Relaxed structures from a DFT study of a free-standing (-111) film of 6 cation layers cut from monoclinic (P21/c) ZrO2; bare, doped with 1 La for Zr and 1 interstitial H per 44 Å² cell

They can include metastable forms, forms that only their symmetry keeps from distorting, and reference structures, such as a clean host or a free molecule. Many lattices were held, and may come from another functional. Learned potentials proposed many of the starting structures, and made any amorphous part.

A film (1 H, 1 La, 48 O and 23 Zr atoms), relaxed in r2SCAN+rVV10:
73
Lattice="6.7597 0 0 3.2553 6.5656 0 0 0 33" pbc="T T F"
O 8.581 4.388 6.986
O 5.594 3.521 7.424
O 0.321 0.163 7.521
O 3.424 2.35 7.89
Zr 3.59 4.479 7.87
Zr 5.435 1.566 8.141
O 7.313 6.535 8.148
Zr 2.105 0.856 8.419
Zr 7.209 4.469 8.413
O 7.4 2.304 8.934
O 5.203 5.43 9.132
O 2.402 4.575 9.482
O 5.181 1.866 10.112
O 2.392 1.132 10.499
O 6.953 4.258 10.719
Zr 7.161 2.064 11.048
O 0.204 0.008 11.175
Zr 5.43 5.635 11.279
Zr 8.906 5.01 11.475
O 4.117 4.092 11.618
Zr 3.894 2.061 11.744
O 7.395 6.426 12.053
O 1.923 2.968 12.254
O 5.846 2.18 12.622
O 5.207 6.095 13.308
O 9.147 5.272 13.684
O 3.666 1.839 13.889
Zr 7.156 6.189 14.212
O 6.953 4.148 14.322
Zr 2.157 3.257 14.471
Zr 5.646 2.586 14.634
O 0.849 1.692 14.77
Zr 3.904 6.216 14.887
O 4.144 4.004 15.214
O 5.418 0.569 15.417
O 5.862 6.314 15.809
O 1.945 3.692 16.461
O 5.895 2.866 16.846
O 3.667 5.997 17.05
Zr 3.915 3.789 17.366
O 3.704 1.745 17.493
Zr 5.668 0.843 17.631
Zr 2.393 0.189 17.813
O 7.614 5.852 17.954
Zr 7.4 3.808 18.05
O 0.882 1.599 18.385
O 5.419 4.73 18.586
O 2.603 3.907 18.933
O 5.456 1.248 19.646
O 2.641 0.469 20.048
O 7.172 3.594 20.209
Zr 7.388 1.384 20.565
O 3.712 5.904 20.65
Zr 5.659 5.008 20.803
Zr 2.394 4.353 20.923
O 4.346 3.43 21.058
Zr 4.198 1.398 21.256
O 7.611 5.74 21.563
O 2.158 2.336 21.777
O 6.131 1.524 22.162
O 5.444 5.26 22.874
O 2.652 4.655 23.028
O 3.847 1.106 23.402
Zr 7.487 5.534 23.714
Zr 2.388 2.571 23.864
O 7.419 3.586 24.243
Zr 4.075 5.503 24.377
La 5.799 2.013 24.523
O 1.258 1.011 24.569
O 3.861 3.464 24.993
O 8.949 6.253 24.978
O 5.995 5.489 25.435
H 6.069 6.253 26.014

A film (1 H, 1 La, 48 O and 23 Zr atoms), relaxed in r2SCAN+rVV10:
73
Lattice="6.7597 0 0 3.2553 6.5656 0 0 0 33.1" pbc="T T F"
O 8.573 4.423 6.991
O 5.588 3.553 7.426
O 0.314 0.196 7.524
O 3.417 2.379 7.881
Zr 3.583 4.507 7.873
Zr 5.431 1.596 8.141
O 4.053 0.001 8.159
Zr 2.099 0.889 8.422
Zr 7.202 4.5 8.418
O 7.394 2.337 8.937
O 5.195 5.461 9.134
O 2.398 4.601 9.487
O 5.174 1.902 10.112
O 2.386 1.165 10.501
O 6.946 4.293 10.722
Zr 7.154 2.097 11.05
O 0.196 0.042 11.177
Zr 5.423 5.667 11.281
Zr 8.899 5.044 11.479
O 4.109 4.127 11.622
Zr 3.889 2.096 11.746
O 7.389 6.462 12.058
O 1.915 3.003 12.256
O 5.839 2.219 12.623
O 5.201 6.127 13.31
O 9.141 5.307 13.688
O 3.66 1.878 13.891
Zr 7.149 6.228 14.215
O 6.948 4.187 14.336
Zr 2.152 3.293 14.475
Zr 5.642 2.622 14.637
O 7.6 1.729 14.762
Zr 3.897 6.254 14.891
O 4.139 4.041 15.223
O 5.41 0.607 15.42
O 5.852 6.369 15.809
O 1.942 3.705 16.469
O 5.89 2.896 16.854
O 3.662 6.035 17.052
Zr 3.91 3.824 17.372
O 3.7 1.785 17.533
Zr 5.662 0.878 17.639
Zr 2.387 0.218 17.819
O 7.6 5.883 17.925
Zr 7.394 3.844 18.057
O 0.878 1.63 18.404
O 5.41 4.764 18.596
O 2.593 3.986 18.936
O 5.459 1.22 19.662
O 2.636 0.481 20.062
O 7.17 3.62 20.211
Zr 7.387 1.407 20.577
Zr 5.659 5.022 20.83
O 3.721 5.933 20.751
Zr 2.389 4.371 20.935
O 4.329 3.442 21.019
Zr 4.188 1.415 21.268
O 7.61 5.755 21.595
O 2.151 2.364 21.795
O 6.112 1.614 22.152
O 5.481 5.154 22.913
O 2.629 4.636 23.061
O 3.851 1.107 23.409
Zr 7.484 5.538 23.761
Zr 2.403 2.591 23.896
O 1.233 0.99 24.387
Zr 4.082 5.502 24.392
La 5.821 2.013 24.488
O 7.498 3.625 24.512
O 3.899 3.466 25.021
O 8.97 6.265 24.993
O 5.973 5.629 25.467
H 6.28 4.985 26.109

A film (1 H, 1 La, 48 O and 23 Zr atoms), relaxed in r2SCAN+rVV10:
73
Lattice="6.7597 0 0 3.2553 6.5656 0 0 0 33.1" pbc="T T F"
O 8.543 4.388 7.014
O 5.557 3.521 7.451
O 0.283 0.164 7.551
O 3.387 2.35 7.916
Zr 3.552 4.478 7.897
Zr 5.4 1.566 8.17
O 7.277 6.535 8.179
Zr 2.069 0.857 8.446
Zr 7.171 4.468 8.441
O 7.364 2.305 8.962
O 5.166 5.43 9.158
O 2.366 4.574 9.509
O 5.144 1.87 10.14
O 2.356 1.134 10.526
O 6.916 4.26 10.746
Zr 7.125 2.066 11.077
O 0.167 0.01 11.203
Zr 5.394 5.637 11.304
Zr 8.872 5.01 11.501
O 4.08 4.094 11.644
Zr 3.858 2.065 11.772
O 7.361 6.428 12.079
O 1.886 2.97 12.284
O 5.809 2.184 12.65
O 5.172 6.094 13.331
O 9.111 5.271 13.712
O 3.629 1.842 13.916
Zr 7.124 6.192 14.232
O 6.918 4.151 14.354
Zr 2.12 3.257 14.508
Zr 5.61 2.591 14.663
O 7.572 1.693 14.799
Zr 3.868 6.216 14.909
O 4.105 4.004 15.248
O 5.38 0.572 15.44
O 5.825 6.318 15.824
O 1.907 3.685 16.503
O 5.859 2.866 16.877
O 3.63 5.997 17.071
Zr 3.874 3.787 17.406
O 3.667 1.744 17.532
Zr 5.631 0.845 17.646
Zr 2.358 0.173 17.824
O 7.578 5.851 17.964
Zr 7.359 3.813 18.1
O 0.854 1.595 18.407
O 5.379 4.729 18.612
O 2.566 3.911 18.992
O 5.44 1.251 19.661
O 2.592 0.457 20.046
O 7.127 3.582 20.251
Zr 7.372 1.369 20.552
O 3.673 5.903 20.733
Zr 5.628 5.006 20.889
Zr 2.357 4.344 20.995
O 4.312 3.429 21.137
Zr 4.11 1.387 21.216
O 7.639 5.761 21.531
O 2.1 2.302 21.78
O 6.102 1.556 22.196
O 5.487 5.389 22.883
O 2.508 4.532 23.192
O 3.838 1.123 23.279
Zr 7.446 5.531 23.728
Zr 2.355 2.52 23.879
Zr 5.782 1.916 24.164
O 7.116 3.544 24.158
O 1.06 1.246 24.664
La 4.147 5.464 24.783
O 5.545 0.028 24.921
O 4.102 3.015 24.938
O 6.349 5.79 25.588
H 6.834 6.453 26.086

A film (1 H, 1 La, 48 O and 23 Zr atoms), relaxed in r2SCAN+rVV10:
73
Lattice="6.7597 0 0 3.2553 6.5656 0 0 0 32.6" pbc="T T F"
O 8.606 4.391 7.017
O 0.348 0.161 7.55
O 5.619 3.524 7.452
O 3.45 2.346 7.907
Zr 3.616 4.477 7.901
Zr 5.461 1.567 8.166
O 7.342 6.535 8.185
Zr 2.132 0.854 8.447
Zr 7.234 4.468 8.444
O 7.427 2.305 8.957
O 5.229 5.431 9.164
O 2.431 4.566 9.515
O 5.206 1.876 10.136
O 2.418 1.139 10.526
O 6.978 4.261 10.748
Zr 7.19 2.069 11.068
O 0.229 0.011 11.194
Zr 5.454 5.64 11.315
Zr 8.931 5.018 11.505
O 4.144 4.097 11.659
Zr 3.919 2.064 11.771
O 7.418 6.431 12.082
O 1.948 2.975 12.285
O 5.875 2.17 12.641
O 5.227 6.118 13.34
O 9.169 5.289 13.714
O 3.691 1.847 13.917
O 6.979 4.156 14.344
Zr 7.176 6.204 14.253
Zr 2.177 3.276 14.493
Zr 5.682 2.575 14.644
O 0.884 1.708 14.793
Zr 3.921 6.243 14.924
O 4.18 4.02 15.195
O 5.443 0.578 15.457
O 5.884 6.313 15.851
O 1.988 3.733 16.503
O 5.928 2.871 16.833
O 3.671 5.994 17.089
Zr 4.022 3.822 17.287
O 3.716 1.761 17.48
Zr 5.658 0.865 17.746
Zr 2.391 0.212 17.869
Zr 7.416 3.801 18.071
O 7.682 5.854 18.108
O 0.845 1.607 18.387
O 5.48 4.734 18.469
O 2.782 3.737 19.041
H 2.858 2.781 19.209
O 5.361 1.507 19.723
O 2.563 0.67 20.031
O 7.376 3.554 20.192
O 3.407 5.96 20.626
Zr 7.297 1.405 20.673
La 5.564 4.892 20.939
Zr 2.253 4.429 21.305
Zr 4.024 1.36 21.426
O 4.028 3.376 21.492
O 7.568 5.839 21.816
O 1.931 2.232 22.036
O 6.011 1.634 22.295
O 5.216 5.706 23.099
O 2.461 4.627 23.376
O 3.797 1.21 23.553
Zr 2.296 2.614 24.06
Zr 7.19 5.636 24.123
O 7.057 3.561 24.153
Zr 5.723 1.968 24.317
Zr 4.087 5.616 24.681
O 0.971 1.239 24.77
O 5.578 0.002 25.049
O 4.111 3.338 24.954
O 5.862 5.657 25.583

A film (1 H, 1 La, 48 O and 23 Zr atoms), relaxed in r2SCAN+rVV10:
73
Lattice="6.7597 0 0 3.2553 6.5656 0 0 0 32.6" pbc="T T F"
O 8.586 4.417 7.01
O 5.599 3.551 7.445
O 0.327 0.191 7.541
O 3.429 2.377 7.908
Zr 3.594 4.504 7.893
Zr 5.442 1.593 8.156
O 7.318 6.563 8.167
Zr 2.111 0.882 8.439
Zr 7.212 4.498 8.436
O 7.408 2.333 8.95
O 5.208 5.458 9.156
O 2.407 4.604 9.507
O 5.188 1.893 10.127
O 2.399 1.162 10.518
O 6.958 4.289 10.74
Zr 7.172 2.094 11.059
O 0.212 0.039 11.198
Zr 5.435 5.664 11.309
Zr 8.912 5.045 11.498
O 4.123 4.121 11.642
Zr 3.9 2.089 11.761
O 7.4 6.457 12.078
O 1.928 3.001 12.275
O 5.854 2.208 12.628
O 5.212 6.121 13.337
O 9.152 5.308 13.712
O 3.674 1.87 13.906
Zr 7.154 6.224 14.247
O 6.964 4.178 14.353
Zr 2.16 3.294 14.483
Zr 5.667 2.596 14.632
O 0.861 1.722 14.756
Zr 3.907 6.261 14.924
O 4.163 4.037 15.199
O 5.423 0.601 15.45
O 5.865 6.356 15.844
O 1.969 3.7 16.498
O 5.926 2.875 16.825
O 3.657 6.02 17.085
Zr 3.996 3.798 17.284
O 3.692 1.79 17.514
Zr 5.649 0.896 17.712
Zr 2.38 0.224 17.875
Zr 7.42 3.825 18.079
O 7.643 5.885 18.054
O 0.834 1.615 18.401
O 5.467 4.726 18.471
O 2.747 4.062 18.99
H 2.992 4.99 19.232
O 5.356 1.455 19.722
O 2.524 0.578 20.058
O 7.377 3.514 20.2
O 3.371 5.904 20.621
Zr 7.295 1.367 20.656
La 5.549 4.837 20.949
Zr 4.01 1.312 21.388
Zr 2.214 4.337 21.366
O 4.006 3.322 21.482
O 7.553 5.783 21.832
O 1.906 2.191 22.047
O 5.996 1.583 22.281
O 5.185 5.654 23.108
O 2.446 4.562 23.41
O 3.779 1.158 23.537
Zr 2.287 2.542 24.08
O 7.037 3.507 24.137
Zr 7.171 5.584 24.125
Zr 5.704 1.917 24.301
Zr 4.071 5.566 24.696
O 0.953 1.187 24.789
O 4.101 3.273 24.962
O 8.814 6.519 25.045
O 5.848 5.605 25.59

A film (1 H, 1 La, 48 O and 23 Zr atoms), relaxed in r2SCAN+rVV10:
73
Lattice="6.7597 0 0 3.2553 6.5656 0 0 0 32.4" pbc="T T F"
O 8.583 4.375 6.987
O 5.594 3.509 7.421
O 0.323 0.144 7.521
O 3.425 2.331 7.879
Zr 3.592 4.463 7.872
Zr 5.435 1.552 8.137
O 7.317 6.519 8.152
Zr 2.108 0.838 8.415
Zr 7.21 4.452 8.412
O 7.402 2.289 8.925
O 5.205 5.414 9.134
O 2.406 4.549 9.486
O 5.18 1.861 10.105
O 2.393 1.122 10.493
O 6.953 4.245 10.718
Zr 7.166 2.053 11.036
O 3.46 6.56 11.161
Zr 5.429 5.622 11.283
Zr 8.905 5.003 11.477
O 4.122 4.081 11.636
Zr 3.892 2.046 11.739
O 7.392 6.415 12.051
O 1.923 2.958 12.251
O 5.851 2.148 12.61
O 5.204 6.114 13.31
O 9.146 5.277 13.681
O 3.667 1.833 13.887
Zr 7.153 6.188 14.226
O 6.95 4.141 14.294
Zr 2.154 3.264 14.465
Zr 5.654 2.565 14.607
O 0.859 1.697 14.779
Zr 3.901 6.229 14.888
O 4.156 4.009 15.166
O 5.426 0.566 15.418
O 5.866 6.281 15.833
O 1.959 3.75 16.451
O 5.888 2.887 16.807
O 3.655 5.988 17.059
Zr 3.982 3.816 17.262
O 3.717 1.74 17.425
Zr 5.65 0.845 17.695
Zr 2.362 0.204 17.852
Zr 7.348 3.803 18.03
O 7.667 5.834 18.067
O 0.852 1.649 18.332
O 5.431 4.738 18.529
O 2.678 3.623 18.936
H 2.791 2.668 19.101
O 5.431 1.314 19.694
O 2.715 0.753 19.929
O 7.101 3.629 20.159
O 3.885 6.056 20.262
Zr 7.377 1.5 20.605
Zr 5.61 5.07 20.85
La 2.345 4.663 21.168
Zr 4.096 1.464 21.336
O 4.483 3.472 21.274
O 7.279 5.905 21.762
O 2.099 2.316 21.913
O 6.096 1.361 22.236
O 5.032 5.653 22.84
O 3.807 1.247 23.465
O 2.397 4.681 23.507
Zr 2.291 2.643 23.99
O 7.006 3.56 23.954
Zr 7.183 5.663 24.014
Zr 5.705 1.985 24.236
Zr 4.029 5.663 24.546
O 0.974 1.257 24.687
O 4.114 3.339 24.871
O 5.536 0.062 25.02
O 5.831 5.654 25.413

A film (1 H, 1 La, 48 O and 23 Zr atoms), relaxed in r2SCAN+rVV10:
73
Lattice="6.7597 0 0 3.2553 6.5656 0 0 0 32.5" pbc="T T F"
O 8.621 4.386 7.014
O 5.638 3.512 7.458
O 0.365 0.15 7.56
O 3.469 2.324 7.881
Zr 3.637 4.463 7.888
Zr 5.481 1.553 8.189
O 7.37 6.52 8.238
Zr 7.253 4.449 8.446
Zr 2.149 0.853 8.459
O 7.441 2.292 8.972
O 5.244 5.419 9.165
O 2.464 4.517 9.506
O 5.218 1.891 10.153
O 2.434 1.137 10.535
O 7 4.25 10.749
Zr 7.197 2.063 11.103
O 3.501 6.564 11.186
Zr 5.472 5.639 11.295
Zr 8.963 4.982 11.481
O 4.173 4.097 11.655
Zr 3.931 2.079 11.793
O 7.454 6.428 12.03
O 1.966 2.962 12.305
O 5.889 2.159 12.681
O 5.269 6.136 13.341
O 9.197 5.262 13.665
O 3.687 1.824 13.936
Zr 7.29 6.21 14.122
O 6.986 4.151 14.306
Zr 2.165 3.263 14.599
Zr 5.661 2.612 14.714
Zr 3.93 6.191 14.884
O 0.942 1.684 14.955
O 4.118 4.008 15.221
O 5.5 0.565 15.289
O 6.075 6.104 15.899
H 6.125 5.139 16.033
O 8.62 3.947 16.554
O 5.853 3.072 16.864
O 3.891 5.966 17.013
O 3.433 1.787 17.433
Zr 3.806 3.819 17.528
La 5.599 0.745 17.751
Zr 2.289 0.241 18.097
Zr 7.3 3.808 18.275
O 7.327 5.819 18.387
O 0.862 1.69 18.639
O 5.222 4.662 18.842
O 2.515 3.976 19.102
O 5.339 1.473 19.954
O 2.497 0.529 20.23
O 7.09 3.654 20.443
Zr 7.265 1.46 20.793
O 3.541 5.984 20.77
Zr 5.536 5.045 21
Zr 2.26 4.45 21.202
O 4.211 3.532 21.394
Zr 4.03 1.447 21.463
O 7.486 5.827 21.771
O 2.034 2.377 21.996
O 6.014 1.611 22.435
O 5.249 5.596 22.975
O 2.468 4.674 23.338
O 3.782 1.232 23.589
Zr 2.31 2.68 24.072
Zr 7.226 5.638 24.063
O 7.106 3.569 24.292
Zr 5.737 1.972 24.389
Zr 4.082 5.633 24.606
O 0.997 1.209 24.676
O 4.088 3.389 24.971
O 8.843 6.564 25.073
O 5.852 5.693 25.486

A film (1 H, 1 La, 48 O and 23 Zr atoms), relaxed in r2SCAN+rVV10:
73
Lattice="6.7597 0 0 3.2553 6.5656 0 0 0 32.5" pbc="T T F"
O 8.627 4.399 7.019
O 5.64 3.531 7.46
O 0.371 0.163 7.553
O 3.471 2.346 7.891
Zr 3.637 4.482 7.902
Zr 5.483 1.571 8.173
O 7.367 6.539 8.203
Zr 2.154 0.864 8.446
Zr 7.258 4.471 8.448
O 7.448 2.308 8.958
O 5.251 5.437 9.167
O 2.459 4.555 9.52
O 5.226 1.889 10.139
O 2.438 1.148 10.526
O 7.002 4.264 10.747
Zr 7.21 2.073 11.072
O 0.252 0.014 11.192
Zr 5.479 5.642 11.297
Zr 8.955 5.018 11.513
O 4.174 4.104 11.666
Zr 3.934 2.072 11.779
O 7.441 6.439 12.07
O 1.964 2.974 12.3
O 5.899 2.174 12.647
O 5.255 6.145 13.335
O 9.208 5.274 13.7
O 3.698 1.866 13.915
Zr 7.215 6.213 14.238
O 6.992 4.162 14.302
Zr 2.18 3.291 14.531
Zr 5.688 2.606 14.64
O 0.917 1.732 14.894
Zr 3.986 6.238 14.895
O 4.139 4.003 15.228
O 5.51 0.589 15.31
O 6.002 6.336 15.889
O 8.663 3.876 16.577
O 5.867 3.015 16.847
O 3.851 5.926 17.039
Zr 3.941 3.819 17.355
O 3.501 1.824 17.613
La 5.624 0.739 17.741
Zr 2.343 0.169 17.944
Zr 7.283 3.772 18.169
O 7.401 5.754 18.402
O 0.924 1.664 18.601
O 5.259 4.636 18.784
H 2.692 2.789 19.143
O 2.605 3.762 19.146
O 5.387 1.462 19.971
O 2.533 0.519 20.233
O 7.141 3.641 20.412
O 3.544 5.933 20.688
Zr 7.309 1.429 20.764
Zr 5.571 5.026 20.952
Zr 2.277 4.453 21.275
O 4.25 3.517 21.405
Zr 4.069 1.423 21.461
O 7.506 5.807 21.786
O 2.064 2.367 22.001
O 6.067 1.55 22.438
O 5.258 5.6 22.95
O 2.495 4.661 23.341
O 3.813 1.217 23.591
Zr 2.338 2.652 24.075
Zr 7.246 5.629 24.061
O 7.132 3.554 24.262
Zr 5.773 1.954 24.376
Zr 4.114 5.621 24.594
O 1.03 1.201 24.705
O 4.115 3.38 24.959
O 8.874 6.544 25.061
O 5.88 5.673 25.481

A film (1 H, 1 La, 48 O and 23 Zr atoms), relaxed in r2SCAN+rVV10:
73
Lattice="6.7597 0 0 3.2553 6.5656 0 0 0 32.6" pbc="T T F"
O 8.568 4.482 7.015
O 0.308 0.265 7.547
O 5.58 3.62 7.45
O 3.411 2.456 7.938
Zr 3.575 4.579 7.901
O 4.038 0.07 8.15
Zr 5.422 1.665 8.162
Zr 2.094 0.951 8.446
Zr 7.192 4.572 8.441
O 7.39 2.406 8.961
O 5.19 5.53 9.163
O 2.382 4.703 9.508
O 5.173 1.941 10.135
O 2.385 1.223 10.526
O 6.939 4.362 10.748
Zr 7.155 2.163 11.067
O 0.199 0.112 11.234
Zr 5.418 5.733 11.325
Zr 8.895 5.113 11.504
O 4.099 4.185 11.625
Zr 3.889 2.154 11.766
O 7.383 6.519 12.104
O 1.913 3.066 12.27
O 5.835 2.312 12.633
O 5.204 6.148 13.365
O 9.133 5.353 13.717
O 3.664 1.925 13.913
Zr 7.132 6.266 14.27
Zr 2.174 3.344 14.479
O 6.964 4.239 14.48
Zr 5.645 2.643 14.653
O 7.59 1.772 14.756
Zr 3.877 6.308 14.949
O 4.207 4.119 15.212
O 5.385 0.629 15.47
O 5.831 6.48 15.895
O 2.111 3.645 16.461
O 5.724 2.803 16.856
O 3.613 6.048 17.087
Zr 3.953 3.841 17.346
Zr 5.581 0.889 17.78
Zr 2.348 0.228 17.923
O 3.595 1.902 17.896
O 7.526 6.029 18.001
La 7.385 3.785 18.173
O 0.791 1.428 18.659
O 5.278 4.828 18.772
O 2.737 4.311 19.192
H 3.286 5.093 19.383
O 5.432 1.161 19.896
O 2.587 0.41 20.299
O 7.202 3.511 20.587
Zr 7.364 1.298 20.789
O 3.657 5.846 21.042
Zr 5.632 4.944 21.058
O 4.294 3.361 21.296
Zr 2.314 4.275 21.393
Zr 4.123 1.304 21.471
O 7.58 5.694 21.857
O 2.139 2.218 22.083
O 6.082 1.521 22.437
O 5.381 5.275 23.081
O 2.561 4.475 23.445
O 3.877 1.04 23.629
Zr 2.412 2.46 24.158
Zr 7.313 5.446 24.16
Zr 5.837 1.78 24.406
O 7.228 3.372 24.442
O 1.089 0.976 24.647
Zr 4.185 5.423 24.692
O 4.192 3.183 25.045
O 8.941 6.386 25.132
O 5.944 5.539 25.585

A film (1 H, 1 La, 48 O and 23 Zr atoms), relaxed in r2SCAN+rVV10:
73
Lattice="6.7597 0 0 3.2553 6.5656 0 0 0 32.5" pbc="T T F"
O 8.664 4.352 7.024
O 5.672 3.494 7.446
O 0.405 0.099 7.531
O 3.514 2.296 7.877
Zr 3.668 4.433 7.918
Zr 5.51 1.534 8.141
O 7.406 6.492 8.152
Zr 2.2 0.78 8.396
Zr 7.288 4.434 8.443
O 7.498 2.261 8.879
O 5.291 5.389 9.174
O 2.488 4.502 9.534
O 5.282 1.876 10.121
O 2.478 1.103 10.46
O 7.01 4.199 10.749
Zr 7.33 2.061 10.944
O 3.527 6.543 11.14
Zr 5.477 5.617 11.37
Zr 8.959 4.997 11.538
Zr 3.962 2.013 11.731
O 4.259 4.047 11.779
O 7.408 6.394 12.026
O 2.046 2.933 12.126
O 6.09 1.936 12.698
H 6.169 0.971 12.823
O 5.16 6.314 13.373
O 9.138 5.441 13.677
O 3.923 1.774 13.837
O 6.726 4.155 14.26
Zr 7.093 6.183 14.335
La 2.128 3.119 14.59
Zr 5.575 2.615 14.93
Zr 3.83 6.174 15.077
O 7.36 1.62 15.195
O 4.155 4.068 15.459
O 5.252 0.47 15.656
O 5.81 6.346 15.926
O 8.613 3.903 16.759
O 5.798 2.902 17.055
O 3.618 6.047 17.253
O 3.589 1.793 17.578
Zr 3.791 3.85 17.637
Zr 5.58 0.869 17.815
Zr 2.309 0.244 17.979
O 7.511 5.936 18.246
Zr 7.323 3.864 18.284
O 7.553 1.654 18.569
O 5.328 4.788 18.789
O 2.521 3.888 19.226
O 5.355 1.399 19.818
O 2.527 0.562 20.196
O 7.072 3.66 20.449
Zr 7.319 1.462 20.72
O 3.577 5.991 20.797
Zr 5.559 5.084 20.994
Zr 2.275 4.461 21.219
Zr 4.051 1.469 21.406
O 4.263 3.53 21.358
O 7.51 5.846 21.747
O 2.063 2.386 21.974
O 6.036 1.614 22.352
O 5.284 5.599 22.972
O 2.505 4.679 23.344
O 3.813 1.239 23.534
Zr 2.346 2.677 24.049
Zr 7.256 5.65 24.047
O 7.135 3.575 24.241
Zr 5.77 1.981 24.317
O 1.027 1.214 24.639
Zr 4.115 5.641 24.595
O 4.134 3.381 24.936
O 5.616 0.021 25.04
O 5.888 5.703 25.476

A film (1 H, 1 La, 48 O and 23 Zr atoms), relaxed in r2SCAN+rVV10:
73
Lattice="6.7597 0 0 3.2553 6.5656 0 0 0 32.4" pbc="T T F"
O 8.659 4.335 6.975
O 5.679 3.463 7.402
O 0.406 0.089 7.496
O 3.515 2.261 7.802
Zr 3.668 4.403 7.853
Zr 5.533 1.498 8.095
O 7.419 6.468 8.187
Zr 2.198 0.792 8.393
Zr 7.291 4.397 8.408
O 7.484 2.237 8.888
O 5.281 5.359 9.125
O 2.509 4.451 9.479
O 5.262 1.868 10.073
O 2.485 1.071 10.45
O 7.021 4.21 10.689
Zr 7.253 2.011 11.013
O 3.514 6.512 11.06
Zr 5.485 5.597 11.252
Zr 8.968 4.981 11.459
Zr 4.029 2.012 11.688
O 4.224 4.075 11.744
O 7.391 6.359 12.02
O 2.053 2.915 12.086
O 6.021 2.111 12.645
O 5.135 6.318 13.332
O 9.113 5.347 13.658
O 3.89 1.722 13.816
Zr 7.116 6.165 14.209
O 6.73 4.166 14.296
La 2.107 3.033 14.446
Zr 5.583 2.581 14.714
Zr 3.848 6.148 14.925
O 7.314 1.602 15.242
O 4.119 4.02 15.41
O 5.228 0.364 15.631
O 5.794 6.323 15.87
H 8.425 5.013 16.485
O 8.539 4.057 16.645
O 5.79 2.926 17.044
O 3.604 6.016 17.224
O 3.545 1.834 17.494
Zr 3.864 3.866 17.56
Zr 5.598 0.893 17.7
Zr 2.315 0.247 17.854
O 7.498 5.927 18.142
Zr 7.239 3.85 18.317
O 7.563 1.673 18.496
O 5.33 4.78 18.767
O 2.494 3.908 19.127
O 5.363 1.361 19.741
O 2.524 0.54 20.14
O 7.058 3.637 20.409
Zr 7.321 1.424 20.65
O 3.582 5.969 20.772
Zr 5.552 5.084 20.964
Zr 2.283 4.426 21.144
Zr 4.059 1.44 21.33
O 4.26 3.504 21.273
O 7.515 5.819 21.686
O 2.064 2.364 21.905
O 6.041 1.598 22.282
O 5.291 5.562 22.933
O 2.512 4.652 23.282
O 3.819 1.211 23.465
Zr 2.353 2.65 23.98
Zr 7.265 5.622 23.993
Zr 5.778 1.952 24.249
O 7.141 3.548 24.185
O 1.032 1.183 24.565
Zr 4.118 5.608 24.553
O 4.139 3.351 24.878
O 8.877 6.56 24.984
O 5.896 5.679 25.425
